Relaxed structures: amorphous SiO2/HfO2 with an oxide layer of 75% Ho and 25% Ga

Each slab has the added oxide between SiO2 below and HfO2 above. Learned potentials melted, quenched and relaxed it. DFT then relaxed only its middle, for up to 12 steps.

A slab (Ga2Hf24Ho6O108Si24), relaxed in r2SCAN:
164
Lattice="10.5 0 0 0 10.5 0 0 0 29" pbc="T T F"
O 8.34 2.939 5.163
O 9.342 5.638 5.403
O 2.795 9.296 5.593
O 0.24 7.899 5.727
O 4.373 0.968 5.751
O 0.444 3.66 5.761
Si 9.357 4.074 5.849
O 2.63 5.498 5.868
O 7.881 7.636 6.124
O 5.598 9.187 6.173
O 5.832 3.13 6.292
Si 9.432 7.019 6.27
Si 4.148 9.952 6.299
O 2.979 3.093 6.368
Si 1.805 4.212 6.493
O 5.072 6.774 6.461
Si 1.552 8.604 6.466
Si 4.413 2.364 6.6
Si 7.42 2.819 6.572
Si 6.339 7.835 6.738
Si 3.541 6.37 6.916
O 8.438 3.956 7.247
O 2.469 7.542 7.331
O 0.802 9.751 7.33
O 7.462 1.465 7.505
O 9.897 6.681 7.811
O 1.189 4.68 7.95
O 3.784 10.035 7.891
O 4.423 2.023 8.188
O 3.766 5.393 8.191
O 6.7 7.83 8.315
Si 0.62 0.262 8.569
O 9.77 1.144 8.556
O 1.883 1.278 8.569
Si 3.447 0.871 8.753
Si 0.252 5.694 8.811
Si 8.202 1.289 8.959
O 4.145 7.712 9.415
O 1.31 6.68 9.62
Si 5.745 7.438 9.62
O 7.667 10.461 9.68
O 8.101 2.652 9.815
O 9.805 4.837 9.789
Ho 4.196 4.261 9.852
O 0.52 9.857 9.936
O 5.956 5.917 10.173
Si 2.767 7.203 10.197
O 3.873 0.771 10.305
Si 9.114 3.63 10.677
O 6.307 8.443 10.782
O 2.386 3.321 11.008
O 3.314 5.92 11.041
O 2.417 8.576 11.046
Si 7.057 9.865 11.06
O 10.298 2.645 11.207
Si 1.299 9.74 11.349
O 5.083 2.97 11.38
Si 4.757 1.408 11.57
O 6.082 0.489 11.651
O 1.518 0.79 11.799
Si 1.282 2.426 11.806
O 8.262 4.275 11.848
O 8.218 9.54 12.143
Ho 6.803 5.679 12.207
Ho 2.893 4.699 12.782
O 0.741 9.07 12.79
O 3.955 1.181 12.968
O 8.046 7.068 13.172
O 1.401 3.06 13.323
O 2.029 6.606 13.44
O 5.009 5.348 13.52
Si 7.842 8.613 13.464
Si 1.936 8.197 13.628
O 3.239 9.159 13.583
O 6.304 8.957 13.89
Si 3.492 0.177 14.174
O 2.093 0.707 14.817
O 8.6 9.279 14.778
Ho 0.147 10.065 15.031
O 3.084 4.593 15.07
Si 4.564 5.428 15.076
O 1.323 8.257 15.158
O 4.637 0.178 15.304
O 7.09 1.432 15.458
Hf 6.515 10.055 15.514
Ho 1.398 2.753 15.566
O 4.238 6.878 15.723
Ho 1.698 6.201 15.82
O 10.224 1.363 16.031
O 5.489 4.417 15.986
O 0.218 4.544 16.046
Ga 6.508 2.9 16.234
O 5.932 9.191 17.256
O 7.853 3.327 17.458
O 0.428 9.644 17.483
O 2.638 3.028 17.551
O 0.374 6.576 17.589
O 5.258 2.5 17.69
O 2.934 6.107 17.709
O 8.396 9.754 17.682
Hf 9.663 4.678 17.777
O 8.352 6.377 17.776
Hf 4.464 7.848 17.821
O 3.424 9.855 17.842
Hf 9.753 0.892 17.935
O 5.47 6.11 17.908
O 10.385 2.802 18.117
Hf 4.288 4.41 18.082
Hf 9.626 8.071 18.144
Ga 4.331 0.937 18.289
Hf 6.991 2.721 19.247
Hf 6.967 9.627 19.168
Hf 1.859 9.755 19.175
O 5.882 0.803 19.32
Hf 1.57 2.844 19.264
Hf 6.964 6.145 19.253
Hf 1.69 6.36 19.283
O 0.68 0.885 19.373
O 0.546 4.715 19.357
O 5.811 7.994 19.435
O 5.771 4.329 19.494
O 8.394 1.134 19.573
O 3.142 7.965 19.569
O 0.574 8.126 19.571
O 3.111 1.168 19.675
O 3.081 4.489 19.72
O 8.328 4.49 19.681
O 8.364 8.048 19.72
O 1.978 2.78 21.348
O 7.229 2.78 21.339
O 1.979 6.279 21.35
O 7.23 6.28 21.338
O 1.978 9.782 21.349
O 7.229 9.781 21.339
O 4.504 2.776 21.544
O 9.756 2.777 21.539
O 4.504 6.275 21.542
O 9.757 6.277 21.537
O 4.503 9.776 21.544
O 9.755 9.776 21.54
Hf 3.39 1.026 21.836
Hf 8.643 1.026 21.824
Hf 3.39 4.526 21.835
Hf 8.643 4.527 21.823
Hf 3.392 8.026 21.834
Hf 8.643 8.026 21.823
Hf 0.726 2.775 22.931
Hf 5.98 2.775 22.926
Hf 0.725 6.276 22.931
Hf 5.979 6.275 22.925
Hf 0.726 9.775 22.932
Hf 5.98 9.775 22.926
O 2.02 1.029 23.308
O 7.273 1.028 23.296
O 2.02 4.526 23.307
O 7.272 4.528 23.294
O 2.02 8.028 23.305
O 7.272 8.027 23.293
O 4.833 1.025 23.357
O 10.079 1.026 23.352
O 4.832 4.526 23.357
O 10.079 4.527 23.353
O 4.832 8.025 23.357
O 10.078 8.025 23.354

A slab (Ga2Hf24Ho6O108Si24), relaxed in r2SCAN:
164
Lattice="10.5 0 0 0 10.5 0 0 0 29" pbc="T T F"
O 6.88 1.986 5.246
O 9.453 3.037 5.236
O 0.9 5.006 5.34
O 8.8 5.603 5.46
O 7.811 8.13 5.481
O 8.746 0.333 5.619
O 3.539 5.602 5.637
O 6.226 5.941 5.739
Si 8.409 1.913 5.822
O 1.839 7.519 5.85
O 4.389 0.881 5.898
O 4.967 3.49 5.945
Si 9.922 4.499 5.856
Si 2.026 5.938 6.103
Si 7.684 6.596 6.082
Si 5.539 1.998 6.169
O 10.185 8.838 6.168
Si 8.664 9.329 6.229
O 2.057 10.131 6.151
Si 4.941 5.082 6.256
Si 1.22 8.806 6.593
Si 3.386 0.126 6.94
O 8.416 2.32 7.393
O 10.035 4.465 7.485
O 3.985 9.291 7.626
O 5.978 1.661 7.715
O 1.813 5.718 7.704
O 7.998 6.759 7.697
O 8.048 9.364 7.75
O 4.933 5.23 7.859
O 3.024 1.074 8.183
O 1.264 8.725 8.214
O 1.68 3.224 8.282
Si 0.859 4.606 8.399
O 5.887 7.891 8.408
Si 7.259 2.281 8.508
Si 7.469 8.053 8.549
Si 4.512 8.521 8.927
Si 2.711 2.328 9.107
O 6.698 3.661 9.126
Si 5.187 4.317 9.199
O 4.051 3.172 9.422
O 3.308 7.515 9.371
O 7.758 1.135 9.552
Si 1.832 8.154 9.628
O 0.273 4.944 9.822
O 7.952 8.843 9.983
O 10.178 0.079 10.174
O 4.73 9.453 10.26
Si 8.531 10.413 10.324
O 1.906 1.703 10.366
O 5.161 5.259 10.486
O 1.996 9.48 10.559
Si 1.144 0.356 10.845
O 1.038 7.23 10.751
Si 0.763 5.616 11.207
O 5.725 7.519 11.556
O 2.12 4.962 11.688
Si 5.735 5.929 11.822
Si 5.148 9.003 11.763
O 8.351 0.347 11.871
O 7.29 5.523 11.996
O 9.937 5.53 12.15
O 1.346 0.362 12.443
O 8.66 7.824 12.412
O 5.981 10.205 12.374
Si 8.578 6.237 12.654
Si 7.212 0.612 12.997
O 4.037 8.782 13.042
Ho 1.659 8.437 13.08
O 4.943 5.559 13.173
O 6.66 2.042 13.421
Ga 1.901 1.656 13.572
O 3.514 2.48 13.623
Ho 2.659 4.629 13.704
O 0.861 3.153 13.777
O 1.347 6.492 13.894
O 10.361 9.34 13.872
O 8.358 6.24 14.312
Hf 8.456 8.566 14.252
O 7.764 10.401 14.339
O 6.344 8.152 14.376
Si 4.869 8.866 14.573
Ho 5.106 2.024 14.887
Ho 5.962 6.035 15.105
O 4.726 10.344 15.153
O 1.627 0.936 15.297
O 2.025 8.683 15.275
Ho 10.49 6.193 15.529
O 4.316 7.597 15.508
O 4.554 4.321 15.573
Hf 0.38 9.86 15.735
Ho 0.31 2.783 15.775
O 1.783 4.518 15.94
O 9.523 8.229 15.976
O 9.309 4.389 16.124
O 9.6 0.897 16.304
Hf 2.859 7.911 16.945
O 4.29 2.159 17.14
Hf 3.352 4.136 17.115
O 6.596 5.658 17.256
O 1.22 6.734 17.313
O 6.976 2.571 17.443
O 7.022 9.916 17.535
O 1.78 2.421 17.622
O 1.486 9.674 17.58
Hf 8.171 4.409 17.731
Hf 8.278 0.933 17.814
O 3.874 6.231 17.786
Hf 3.063 0.677 17.851
O 4.053 9.278 17.92
O 9.339 2.857 18.393
O 9.276 5.824 18.625
Hf 5.609 2.51 18.997
O 4.368 4.098 18.992
Hf 5.566 5.905 18.983
Hf 5.778 9.644 19.013
O 9.858 0.487 19.087
Hf 0.593 6.095 19.097
Hf 0.529 2.351 19.202
O 4.455 0.842 19.277
Ga 0.684 9.638 19.321
O 1.349 4.263 19.521
O 6.34 7.749 19.508
O 1.847 0.741 19.621
O 6.963 0.898 19.619
O 6.884 4.315 19.559
O 1.384 7.919 19.645
O 0.412 2.55 21.254
O 5.663 2.555 21.262
O 0.411 6.053 21.254
O 5.663 6.055 21.261
O 0.413 9.555 21.258
O 5.664 9.557 21.262
O 2.943 2.556 21.449
O 8.192 2.557 21.456
O 2.942 6.054 21.454
O 8.192 6.058 21.461
O 2.943 9.554 21.453
O 8.193 9.559 21.456
Hf 1.828 0.804 21.735
Hf 7.077 0.808 21.745
Hf 1.83 4.303 21.736
Hf 7.08 4.307 21.746
Hf 1.83 7.804 21.738
Hf 7.081 7.809 21.744
Hf 4.414 2.554 22.845
Hf 9.668 2.554 22.843
Hf 4.416 6.054 22.846
Hf 9.67 6.055 22.846
Hf 4.416 9.554 22.845
Hf 9.667 9.557 22.845
O 0.465 0.805 23.214
O 5.713 0.805 23.222
O 0.466 4.303 23.211
O 5.714 4.306 23.22
O 0.466 7.8 23.213
O 5.714 7.804 23.217
O 3.271 0.807 23.261
O 8.522 0.808 23.27
O 3.271 4.304 23.266
O 8.524 4.306 23.272
O 3.271 7.805 23.267
O 8.524 7.811 23.271

A slab (Ga2Hf24Ho6O108Si24), relaxed in r2SCAN:
164
Lattice="10.5 0 0 0 10.5 0 0 0 29" pbc="T T F"
O 8.882 0.385 5.002
O 0.942 1.291 5.095
O 3.593 0.827 5.229
O 0.524 9.231 5.224
O 6.196 0.616 5.314
O 0.556 6.672 5.456
Si 10.387 0.167 5.582
O 2.601 3.229 5.737
Si 7.65 1.052 5.848
Si 2.325 1.642 5.838
O 7.774 2.646 5.795
O 9.667 4.363 5.953
O 2.803 8.039 5.961
O 5.389 7.23 6.144
Si 1.197 8.036 6.077
Si 4.857 0.524 6.213
O 7.023 5.058 6.218
O 4.294 5.002 6.549
Si 0.125 5.529 6.523
Si 8.195 3.984 6.574
Si 5.708 5.776 6.806
Si 4.173 8.086 6.821
O 4.696 9.592 6.914
Si 2.924 4.26 6.952
O 10.269 0.291 7.192
O 1.544 5.079 7.183
O 7.701 0.554 7.4
O 2.305 1.253 7.441
O 4.858 1.587 7.47
O 9.619 6.216 7.616
O 0.794 8.129 7.674
O 8.791 8.791 8.096
Si 8.999 10.402 8.102
O 8.339 3.732 8.171
Si 3.509 1.893 8.348
O 3.883 7.493 8.315
O 3.242 3.494 8.357
O 5.988 5.991 8.393
Si 9.894 7.629 8.353
Si 4.848 6.676 9.323
O 9.262 0.274 9.691
O 3.659 1.074 9.718
Si 7.847 4.132 9.72
O 10.089 7.445 9.912
O 6.257 3.797 10.043
O 4.12 5.463 10.081
O 8.161 5.679 10.098
O 1.337 10.418 10.188
O 5.452 7.64 10.463
Si 2.838 0.114 10.702
O 8.744 3.303 10.762
Si 10.414 0.272 10.867
Si 5.012 4.4 10.94
Si 9.165 6.608 10.976
O 3.405 9.148 10.997
O 3.886 3.294 11.379
O 0.098 1.747 11.519
Si 4.698 8.408 11.666
O 8.369 7.73 11.859
O 10.2 5.98 12.019
Si 9.356 2.643 12.109
O 2.88 0.923 12.159
O 5.576 5.139 12.237
O 5.68 9.563 12.221
O 10.121 9.831 12.162
O 8.177 1.593 12.64
Si 3.722 2.294 12.626
Ho 7.835 9.7 12.581
O 4.213 7.555 12.988
O 5.176 1.925 13.143
O 9.819 3.461 13.381
Ho 10.121 7.593 13.4
O 2.775 2.79 13.855
Ho 1.649 0.066 13.993
Hf 6.836 2.333 14.12
Hf 5.91 5.782 14.089
O 1.518 8.416 14.064
O 7.164 4.302 14.216
O 6.745 7.713 14.151
O 7.065 0.24 14.427
Ho 5.198 9.36 14.427
Ho 2.708 6.737 14.548
O 8.954 9.02 14.67
O 4.128 4.886 14.803
O 3.512 0.251 15.075
Si 2.885 3.825 15.137
O 1.595 4.815 15.115
O 9.416 6.372 15.094
O 0.252 0.814 15.32
Ho 9.757 4.228 15.36
Hf 8.892 0.367 15.487
Ga 8.009 7.47 15.58
O 8.307 2.372 15.686
O 4.175 7.792 15.656
O 5.706 2.258 15.951
O 6.552 6.178 16.073
O 2.99 2.904 16.515
O 5.615 9.896 16.469
Hf 4.316 1.028 16.761
Si 3.857 7.9 17.239
O 8.307 4.53 17.33
O 8.357 0.373 17.376
O 2.812 6.664 17.43
O 8.014 8.029 17.45
Hf 7.099 2.68 17.454
O 0.303 3.511 17.473
O 3.173 9.367 17.534
Hf 6.612 5.877 17.968
O 5.917 4.095 18.181
O 5.247 7.744 18.153
Hf 6.522 9.584 18.153
O 5.984 1.054 18.312
Hf 2.013 2.948 18.491
O 3.304 1.185 18.609
O 0.103 6.452 18.703
O 0.152 9.363 18.801
Hf 9.666 4.571 18.902
Ga 9.395 7.89 18.925
Hf 9.519 0.684 19.018
O 3.398 4.445 19.095
Hf 2.119 9.954 19.143
O 0.904 1.275 19.171
O 8.377 2.522 19.205
Hf 2.103 6.076 19.239
O 8.098 6.159 19.349
O 8.134 9.605 19.442
O 1.031 4.297 19.727
O 2.784 7.996 19.73
O 5.579 9.59 20.238
O 5.6 6.156 20.32
O 5.67 2.656 20.496
Hf 4.545 4.318 20.91
O 9.048 4.375 20.926
Hf 4.547 7.821 20.93
O 9.138 7.875 20.904
O 9.061 0.843 20.979
Hf 4.65 0.992 21.039
O 3.078 10.037 20.975
O 3.236 2.593 21.056
O 3.201 6.062 21.08
Hf 7.568 2.648 21.317
Hf 7.567 6.151 21.316
Hf 7.568 9.649 21.319
O 6.678 0.899 21.942
O 6.679 4.399 21.934
O 6.677 7.899 21.943
O 0.653 2.639 21.973
O 0.652 6.144 21.975
O 0.652 9.643 21.984
Hf 10.089 0.897 22.689
Hf 10.091 4.397 22.676
Hf 10.09 7.897 22.685
O 3.73 0.895 22.862
Hf 2.403 2.644 22.909
O 3.732 4.399 22.861
Hf 2.404 6.146 22.911
O 3.734 7.897 22.872
Hf 2.405 9.643 22.915
O 8.876 2.647 23.036
O 8.873 6.141 23.031
O 8.873 9.643 23.042
O 1.365 4.392 23.749
O 1.364 0.897 23.758
O 1.363 7.891 23.756

A slab (Ga2Hf24Ho6O108Si24), relaxed in r2SCAN:
164
Lattice="10.5 0 0 0 10.5 0 0 0 29" pbc="T T F"
O 8.595 2.858 5.164
O 0.786 3.398 5.34
O 10.207 0.818 5.428
O 5.875 2.416 5.485
O 2.65 5.409 5.502
O 3.262 2.797 5.638
O 3.583 8.041 5.712
O 1.741 9.798 5.704
Si 10.053 2.413 5.766
O 4.184 0.282 5.924
Si 2.167 3.931 6.043
Si 7.246 3.088 6.065
O 9.866 8.601 6.122
Si 4.482 1.883 6.169
Si 0.245 10.005 6.238
O 7.181 4.684 6.347
O 5.073 6.066 6.276
Si 3.532 6.531 6.316
O 7.477 7.368 6.314
Si 3.209 9.513 6.3
Si 6.567 6.095 6.851
Si 8.673 8.107 7.146
O 10.048 2.59 7.376
O 7.49 2.323 7.474
O 2.063 4.099 7.678
O 4.572 2.184 7.758
O 2.935 6.519 7.837
O 0.291 10.341 7.828
O 3.147 9.309 7.902
O 8.343 9.506 7.941
Si 8.811 2.454 8.396
O 8.938 7.068 8.415
O 6.499 6.269 8.472
Si 2.335 5.307 8.748
Si 9.527 10.202 8.838
O 9.025 1.144 9.326
Si 4.652 1.769 9.288
O 9.076 3.74 9.293
O 0.793 5.543 9.325
O 6.001 0.898 9.45
Si 7.776 6.619 9.502
Si 3.334 9.739 9.496
O 3.339 0.863 9.601
O 10.034 9.131 9.925
Si 10.031 4.785 10.068
O 3.119 5.168 10.138
O 4.774 9.277 10.177
O 4.648 3.05 10.266
O 8.825 5.799 10.449
O 2.106 9.228 10.449
Si 6.024 10.28 10.644
O 6.924 7.273 10.72
O 7.519 9.801 10.976
Si 4.157 4.321 11.103
Si 0.62 9.186 11.13
O 5.356 5.321 11.381
O 0.116 4.255 11.477
O 5.61 0.671 11.959
O 7.716 2.621 11.961
Si 6.404 6.399 11.998
O 0.534 7.776 11.995
O 10.487 10.325 12.089
Ho 1.642 5.75 12.326
O 3.265 4.076 12.427
Ga 8.696 9.981 12.4
Si 6.754 1.59 12.688
O 7.481 5.621 12.835
Ho 8.867 4.176 12.995
O 5.623 7.401 13.045
O 8.717 8.364 13.365
Si 10.186 7.615 13.541
O 7.739 0.579 13.603
O 10.321 5.979 13.552
O 2.96 6.923 13.639
O 5.906 2.328 13.856
Si 4.497 6.806 14.151
Ho 4.112 3.369 14.483
O 4.842 5.333 14.628
O 0.553 8.36 14.621
Ho 6.97 8.386 15.061
O 8.378 3.515 15.181
O 2.523 2.144 15.29
O 4.741 7.903 15.333
O 7.913 6.662 15.534
Hf 7.003 1.893 15.628
Ho 2.311 8.165 15.778
O 6.516 10.46 16.058
O 5.405 2.902 16.201
Ga 8.1 5.062 16.212
O 1.09 0.053 16.35
Si 2.39 1.026 16.423
O 1.502 6.293 16.468
O 3.613 10.472 16.675
O 7.422 2.237 17.561
O 9.43 5.021 17.59
O 6.736 8.239 17.572
Ho 0.124 3.122 17.711
O 6.868 4.99 17.678
Hf 5.417 9.957 17.705
O 9.68 1.201 17.938
O 2.115 1.912 17.851
O 4.217 8.221 17.91
O 9.545 8.326 17.913
O 1.547 8.4 17.859
O 4.338 4.979 17.952
Hf 0.481 6.553 18.088
Hf 5.595 3.284 18.2
Hf 5.56 6.66 18.206
Hf 0.244 9.985 18.16
O 4.962 1.376 18.373
O 1.318 4.555 18.636
O 7.035 10.24 19.105
Hf 8.189 1.457 19.329
Hf 8.114 8.434 19.309
Hf 3.25 1.246 19.433
Hf 8.221 4.928 19.418
Hf 2.886 8.448 19.428
Hf 2.998 5.047 19.466
O 1.771 10.267 19.503
O 6.986 6.669 19.62
O 9.536 3.192 19.723
O 1.81 6.736 19.665
O 3.99 3.191 19.841
O 6.929 3.267 19.757
O 9.518 6.542 19.853
O 4.327 6.687 19.896
O 4.297 10.013 19.854
O 9.461 10.088 19.893
O 3.101 1.395 21.529
O 8.352 1.401 21.523
O 3.098 4.898 21.527
O 8.347 4.9 21.524
O 3.1 8.398 21.53
O 8.35 8.392 21.526
O 0.377 1.393 21.725
O 5.629 1.395 21.716
O 0.375 4.895 21.729
O 5.625 4.895 21.717
O 0.377 8.389 21.728
O 5.627 8.395 21.718
Hf 4.511 3.144 22.008
Hf 9.763 3.144 22.011
Hf 4.511 6.645 22.006
Hf 9.761 6.642 22.017
Hf 4.511 10.145 22.011
Hf 9.764 10.142 22.01
Hf 1.848 1.392 23.114
Hf 7.098 1.395 23.106
Hf 1.849 4.892 23.115
Hf 7.095 4.894 23.108
Hf 1.849 8.391 23.117
Hf 7.096 8.393 23.109
O 0.7 3.143 23.541
O 3.142 3.144 23.48
O 5.948 3.144 23.534
O 8.389 3.147 23.479
O 0.702 6.642 23.547
O 3.145 6.645 23.483
O 5.949 6.645 23.532
O 8.39 6.644 23.488
O 0.7 10.141 23.54
O 3.142 10.147 23.486
O 5.95 10.145 23.535
O 8.39 10.147 23.477

A slab (Ga2Hf24Ho6O108Si24), relaxed in r2SCAN:
164
Lattice="10.5 0 0 0 10.5 0 0 0 29" pbc="T T F"
O 8.186 3.61 5.232
O 2.804 2.815 5.251
O 5.684 2.677 5.398
O 4.209 0.537 5.462
O 9.304 6.249 5.488
O 7.726 0.898 5.616
O 0.268 4.088 5.572
O 0.856 7.983 5.673
Si 4.201 2.12 5.824
Si 7.235 2.443 5.906
Si 9.264 4.665 5.905
O 8.827 8.846 5.915
O 6.186 9.282 5.894
O 3.549 8.567 5.981
Si 1.425 3.113 6.142
Si 9.853 7.605 6.225
Si 4.667 9.713 6.282
Si 7.643 9.903 6.307
O 0.707 1.694 6.536
Si 2.077 8.446 6.657
O 1.689 9.894 7.261
O 4.124 2.274 7.429
O 7.365 2.613 7.529
O 1.978 3.761 7.527
O 8.797 4.752 7.46
Si 0.971 0.713 7.819
O 2.145 7.383 7.89
O 10.065 7.369 7.851
O 4.688 10.034 7.871
O 7.71 10.076 7.918
Si 2.926 2.761 8.396
Si 7.881 3.848 8.446
O 10.11 0.345 8.582
O 1.993 1.491 8.826
Si 0.854 7.152 8.854
O 6.565 4.613 9.034
Si 8.587 0.007 9.277
Si 4.42 10.096 9.408
O 3.592 3.461 9.66
O 8.889 3.554 9.662
O 2.881 9.794 9.815
O 1.038 5.914 9.922
O 0.852 8.366 9.877
O 4.694 1.018 10.116
O 5.35 9.029 10.19
O 8.957 9.164 10.161
O 7.843 0.949 10.396
Si 6.193 5.107 10.511
O 5.536 6.547 10.492
Si 10.248 8.705 10.996
Si 8.889 3.95 11.226
Si 4.897 7.859 11.186
Si 3.636 3.573 11.268
Si 2.52 9.322 11.317
O 5.166 4.226 11.413
O 3.26 7.84 11.363
O 7.53 4.91 11.469
Si 1.11 5.401 11.511
O 2.205 4.182 11.592
Si 4.587 0.897 11.736
O 10.164 4.727 11.728
O 0.978 9.637 11.845
O 8.743 2.625 12.078
O 3.834 2.26 12.213
O 9.802 7.747 12.163
O 6.087 0.703 12.288
Si 7.707 1.276 12.311
O 3.544 10.239 12.3
O 5.501 8.068 12.652
O 1.514 6.242 12.822
O 8.456 10.472 12.907
Ho 6.311 4.376 13.603
O 7.248 2.067 13.837
O 4.077 4.478 13.761
Ho 10.008 9.186 13.764
Ga 2.69 5.651 14.134
Si 5.156 7.564 14.189
O 6.242 6.393 14.429
O 3.584 7.296 14.484
O 8.44 4.923 14.652
O 8.44 8.31 14.943
O 1.226 9.734 14.933
Ho 7.158 10.356 14.86
O 5.512 8.788 15.22
O 9.445 0.854 15.332
Ho 3.958 2.862 15.296
Ga 7.979 6.582 15.255
Ho 8.569 2.909 15.415
O 1.913 4.571 15.499
Ho 3.416 9.898 15.452
O 5.283 1.018 15.571
O 5.931 3.988 15.632
O 2.434 1.4 15.746
Hf 0.661 0.563 16.339
O 7.277 6.413 17.043
O 10.122 3.078 17.078
O 7.16 9.975 17.128
O 7.388 2.633 17.221
Hf 0.814 4.814 17.186
O 9.978 6.407 17.229
O 2.092 9.522 17.193
O 2.022 6.561 17.331
O 4.585 2.875 17.447
O 4.793 6.378 17.353
O 10.025 9.693 17.433
Hf 5.964 4.635 17.523
O 4.613 9.813 17.454
Hf 5.909 1.114 17.642
Hf 5.96 8.145 17.614
Hf 0.765 8.07 17.852
O 2.194 4.391 18.585
O 2.15 1.162 18.658
Hf 8.794 2.81 18.814
Hf 8.629 6.302 18.808
Hf 3.385 6.355 18.833
Hf 8.581 9.951 18.839
O 7.466 4.59 18.877
O 7.444 8.127 18.946
Hf 3.202 9.908 18.905
Hf 3.261 2.749 18.967
O 7.376 1.085 19.11
O 4.663 1.082 19.333
O 9.873 1.133 19.314
O 4.685 4.647 19.301
O 9.973 4.644 19.262
O 2.167 8.126 19.309
O 4.729 8.056 19.277
O 9.93 8.003 19.369
O 3.535 2.842 20.971
O 8.786 2.85 20.974
O 3.541 6.348 20.97
O 8.789 6.347 20.975
O 8.79 9.847 20.975
O 3.539 9.854 20.974
O 0.814 2.848 21.17
O 6.064 2.845 21.168
O 0.816 6.346 21.164
O 6.066 6.348 21.171
O 0.816 9.847 21.172
O 6.068 9.848 21.165
Hf 4.949 1.096 21.458
Hf 10.202 1.097 21.458
Hf 4.953 4.596 21.454
Hf 10.2 4.597 21.459
Hf 4.954 8.098 21.456
Hf 10.202 8.096 21.459
Hf 2.287 2.846 22.557
Hf 7.535 2.846 22.558
Hf 2.288 6.345 22.553
Hf 7.539 6.346 22.561
Hf 2.288 9.847 22.56
Hf 7.537 9.847 22.558
O 3.581 1.098 22.934
O 8.829 1.099 22.929
O 3.582 4.596 22.924
O 8.831 4.598 22.933
O 3.582 8.099 22.926
O 8.832 8.097 22.931
O 1.139 1.097 22.986
O 6.388 1.096 22.984
O 1.141 4.599 22.983
O 6.39 4.597 22.983
O 1.141 8.094 22.984
O 6.391 8.1 22.986

A slab (Ga2Hf24Ho6O108Si24), relaxed in r2SCAN:
164
Lattice="10.5 0 0 0 10.5 0 0 0 29" pbc="T T F"
O 7.322 1.73 5.223
O 6.641 9.567 5.303
O 9.236 10.458 5.332
O 0.609 8.67 5.448
O 7.77 4.581 5.541
O 7.495 7.1 5.489
O 1.306 0.767 5.691
Si 7.697 0.242 5.775
O 10.034 6.24 5.754
O 2.22 6.694 5.948
O 4.83 7.526 5.891
Si 6.352 8.117 6.035
Si 0.179 10.134 5.986
Si 7.357 3.101 6.13
Si 8.454 5.959 6.131
O 3.028 2.708 6.162
Si 0.727 7.261 6.249
O 4.219 4.967 6.251
Si 3.73 6.478 6.515
O 5.844 3.1 6.747
Si 1.938 1.7 6.864
Si 4.263 3.494 6.918
O 8.655 2.882 7.058
O 7.672 0.173 7.409
O 6.643 8.289 7.618
O 0.143 10.117 7.616
O 0.671 2.4 7.664
O 8.443 6.073 7.764
O 0.541 7.594 7.849
O 2.887 0.908 7.95
O 3.634 6.554 8.113
Si 9.725 2.888 8.246
Si 7.491 9.409 8.418
O 3.903 3.24 8.51
Si 0.024 8.908 8.697
O 10.012 4.357 8.88
O 8.922 8.797 8.907
Si 9.385 5.792 9.02
Si 3.508 1.812 9.171
O 4.774 0.964 9.626
O 9.053 2.227 9.583
Si 3.67 6.441 9.724
O 6.669 9.679 9.753
O 0.947 9.092 9.96
O 5.167 5.858 10.104
O 3.425 7.983 10.247
O 2.488 5.516 10.263
O 2.591 2.274 10.423
O 9.717 6.441 10.372
O 7.177 4.006 10.466
Si 5.896 0.315 10.569
Si 8.012 2.618 10.807
O 6.963 1.434 10.922
Si 2.129 8.624 11.018
Si 5.816 4.756 11.111
O 4.674 3.641 11.42
Ho 0.964 5.651 11.71
O 2.589 10.021 11.695
Si 3.232 2.974 11.767
O 5.214 10.22 11.892
O 1.536 7.599 12.069
O 8.775 2.652 12.254
O 6.336 5.456 12.458
Si 3.792 0.116 12.581
O 2.202 3.896 12.593
O 3.593 1.721 12.737
O 9.253 0.399 13.686
Si 8.412 1.831 13.66
O 6.867 1.475 13.787
O 0.64 5.688 13.964
Ga 5.55 5.892 13.99
O 9.871 8.26 14.041
O 3.733 5.921 14.068
O 3.828 10.128 14.096
Si 9.197 9.615 14.686
Ho 2.232 4.334 14.802
Si 0.212 7.045 14.766
O 8.899 2.756 14.954
O 5.565 7.529 14.971
O 7.653 9.186 15.103
Ho 5.824 0.362 15.255
O 6.965 5.364 15.256
O 1.618 7.657 15.331
O 1.386 2.398 15.485
Ho 2.445 0.506 15.697
Hf 3.553 7.377 15.685
O 9.621 6.471 15.883
O 4.152 1.713 16.02
Ga 7.523 3.725 15.966
Hf 7.353 7.318 15.98
O 9.981 10.028 16.037
O 6.675 2.184 16.427
O 3.949 9.378 16.379
O 3.45 5.471 16.477
Ho 10.208 2.307 16.836
O 8.733 4.083 17.398
O 1.146 0.39 17.642
O 0.81 4.295 17.621
O 6.081 7.307 17.63
O 8.503 7.949 17.559
O 6.143 0.09 17.653
Hf 5.065 2.273 17.706
O 5.943 4.232 17.676
Hf 10.005 5.864 17.874
O 3.532 7.489 17.9
O 0.601 7.634 17.958
Hf 9.95 9.469 18.076
Hf 4.516 5.584 18.223
O 8.981 0.91 18.296
Hf 4.568 9.33 18.275
O 3.629 3.583 18.503
O 3.821 0.793 18.582
Hf 7.332 0.385 19.29
Hf 1.898 4.107 19.348
Ho 7.379 4.155 19.266
O 8.592 5.972 19.295
Hf 7.347 7.555 19.325
Hf 2.039 0.473 19.426
Hf 2.037 7.509 19.387
O 6.282 2.17 19.619
O 8.528 9.243 19.614
O 3.131 5.774 19.676
O 3.151 9.196 19.707
O 1.054 2.284 19.804
O 0.651 5.773 19.79
O 5.977 5.856 19.827
O 5.981 9.191 19.823
O 0.678 9.396 19.816
O 1.915 0.526 21.501
O 7.164 0.526 21.491
O 1.914 4.024 21.498
O 7.162 4.029 21.491
O 1.915 7.53 21.497
O 7.163 7.526 21.489
O 4.636 0.53 21.684
O 9.889 0.527 21.691
O 4.633 4.027 21.683
O 9.887 4.029 21.691
O 4.637 7.528 21.691
O 9.886 7.53 21.686
Hf 0.504 2.278 21.983
Hf 5.753 2.279 21.97
Hf 0.5 5.78 21.976
Hf 5.75 5.777 21.973
Hf 0.505 9.278 21.982
Hf 5.753 9.279 21.971
Hf 3.171 0.527 23.082
Hf 8.416 0.526 23.077
Hf 3.166 4.026 23.081
Hf 8.414 4.027 23.077
Hf 3.166 7.527 23.081
Hf 8.414 7.527 23.076
O 7.12 2.28 23.444
O 1.869 5.782 23.449
O 7.116 5.778 23.448
O 7.121 9.278 23.445
O 1.872 2.279 23.459
O 4.316 2.278 23.5
O 9.561 2.277 23.504
O 4.311 5.773 23.501
O 9.559 5.78 23.5
O 1.875 9.276 23.456
O 4.317 9.281 23.5
O 9.563 9.275 23.504
